Relaxed point defects in Zn3N2 (Ia-3)

Each is one defect in a periodic cell, named by the atoms that it adds and removes. Nearby atoms may have rearranged, and its site needn't be the most stable one. Unless it was free, the lattice is the bulk crystal's, which may come from another functional.

One N vacancy (N31Zn48), relaxed in r2SCAN:
79
Lattice="0 0 -9.7163 0 9.7163 0 9.7163 0 0" pbc="T T T"
N 0.016 0.003 -9.71
N 4.836 0.002 -9.698
N 7.283 2.224 -9.707
N 2.428 2.631 -9.709
N 4.851 4.866 -9.703
N 9.71 4.858 -9.711
N 7.282 7.088 -9.697
N 2.416 7.514 -9.701
Zn 3.457 1.215 -8.779
Zn 6.306 3.683 -8.784
Zn 1.421 6.084 -8.731
Zn 8.324 8.508 -8.741
Zn 8.77 1.436 -8.513
Zn 0.961 3.424 -8.514
Zn 5.817 6.316 -8.492
Zn 3.888 8.28 -8.543
Zn 6.093 0.974 -8.272
Zn 3.649 3.901 -8.277
Zn 8.513 5.832 -8.273
Zn 1.3 8.845 -8.227
N 4.807 2.379 -7.494
N 0.034 7.316 -7.505
N 7.512 0 -7.287
N 2.217 4.858 -7.287
N 7.063 4.858 -7.287
N 0.034 2.4 -7.069
N 4.807 7.337 -7.08
Zn 1.3 0.871 -6.348
Zn 8.513 3.884 -6.301
Zn 3.649 5.815 -6.297
Zn 6.093 8.742 -6.303
Zn 5.817 3.4 -6.083
Zn 0.961 6.292 -6.061
Zn 8.77 8.28 -6.061
Zn 3.888 1.436 -6.031
Zn 8.324 1.208 -5.833
Zn 1.421 3.633 -5.843
Zn 6.306 6.033 -5.79
Zn 3.457 8.501 -5.795
N 2.416 2.202 -4.874
N 7.282 2.628 -4.878
N 4.851 4.85 -4.872
N 9.71 4.859 -4.864
N 2.428 7.086 -4.866
N 7.283 7.492 -4.868
N 0.016 9.714 -4.865
N 4.836 9.714 -4.876
Zn 6.306 1.205 -3.898
Zn 3.415 3.652 -3.905
Zn 8.279 6.064 -3.882
Zn 1.446 8.514 -3.885
Zn 0.949 1.433 -3.673
Zn 8.741 3.42 -3.665
Zn 3.882 6.289 -3.65
Zn 5.835 8.268 -3.651
Zn 3.654 0.973 -3.397
Zn 6.058 3.892 -3.427
Zn 1.19 5.822 -3.418
Zn 8.521 8.749 -3.417
N 4.856 2.432 -2.636
N 9.711 7.286 -2.625
N 2.225 0 -2.429
N 7.07 0 -2.429
N 2.631 4.858 -2.429
N 7.482 4.858 -2.429
N 9.711 2.43 -2.233
N 4.856 7.285 -2.222
Zn 3.654 8.743 -1.461
Zn 8.521 0.967 -1.441
Zn 1.19 3.895 -1.44
Zn 6.058 5.825 -1.431
Zn 5.835 1.449 -1.207
Zn 3.882 3.427 -1.208
Zn 8.741 6.296 -1.194
Zn 0.949 8.283 -1.185
Zn 1.446 1.202 -0.973
Zn 8.279 3.653 -0.976
Zn 3.415 6.064 -0.953
Zn 6.306 8.511 -0.96

One Zn vacancy (N32Zn47), relaxed in r2SCAN:
79
Lattice="0 0 -9.7163 0 9.7163 0 9.7163 0 0" pbc="T T T"
N 4.845 0 -9.705
N 7.27 2.219 -9.694
N 0.004 4.876 -9.678
N 4.841 4.861 -9.713
N 7.258 7.088 -9.685
N 2.431 7.481 -9.701
N 9.668 9.691 -9.69
Zn 3.318 1.153 -8.799
Zn 6.3 3.663 -8.749
Zn 1.43 6.08 -8.719
Zn 8.251 8.525 -8.748
Zn 8.777 1.439 -8.51
Zn 0.965 3.385 -8.532
Zn 5.804 6.294 -8.511
Zn 3.848 8.278 -8.495
Zn 6.055 0.976 -8.306
Zn 3.647 3.856 -8.29
Zn 8.512 5.825 -8.275
Zn 1.144 8.823 -8.235
N 4.916 2.468 -7.515
N 0.019 7.253 -7.486
N 2.6 0.022 -7.26
N 2.248 4.856 -7.283
N 7.093 4.858 -7.279
N 7.453 9.708 -7.291
N 0.015 2.424 -7.062
N 4.844 7.281 -7.083
Zn 8.535 3.882 -6.302
Zn 3.674 5.809 -6.294
Zn 6.041 8.744 -6.306
Zn 3.966 1.438 -6.134
Zn 8.726 8.189 -6.066
Zn 1.238 1.008 -5.996
Zn 5.867 3.417 -6.047
Zn 0.993 6.285 -6.038
Zn 8.292 1.146 -5.816
Zn 1.479 3.638 -5.823
Zn 6.3 6.045 -5.815
Zn 3.398 8.526 -5.814
N 2.575 2.245 -4.959
N 9.64 9.58 -4.95
N 4.861 9.699 -4.874
N 7.322 2.6 -4.829
N 0.024 4.818 -4.84
N 4.877 4.866 -4.848
N 2.397 7.133 -4.815
N 7.296 7.424 -4.832
Zn 6.23 1.191 -3.883
Zn 3.426 3.683 -3.905
Zn 8.284 5.967 -3.855
Zn 1.416 8.721 -3.916
Zn 8.998 3.171 -3.762
Zn 3.886 6.322 -3.663
Zn 5.847 8.273 -3.671
Zn 3.454 1.069 -3.497
Zn 6.135 3.848 -3.413
Zn 1.21 5.945 -3.402
Zn 8.539 8.747 -3.419
N 4.848 2.422 -2.644
N 9.693 7.298 -2.566
N 2.627 4.883 -2.442
N 7.45 4.884 -2.373
N 2.282 9.655 -2.394
N 7.088 9.714 -2.424
N 4.871 7.292 -2.235
N 9.662 2.503 -2.096
Zn 8.543 0.947 -1.44
Zn 1.164 3.992 -1.446
Zn 6.024 5.829 -1.435
Zn 3.697 8.744 -1.442
Zn 1.441 1.363 -1.34
Zn 5.821 1.437 -1.21
Zn 3.881 3.421 -1.216
Zn 8.715 6.291 -1.179
Zn 0.994 8.344 -1.186
Zn 8.273 3.616 -1.026
Zn 3.402 6.065 -0.961
Zn 6.304 8.515 -0.974
N 2.42 2.617 -0.034
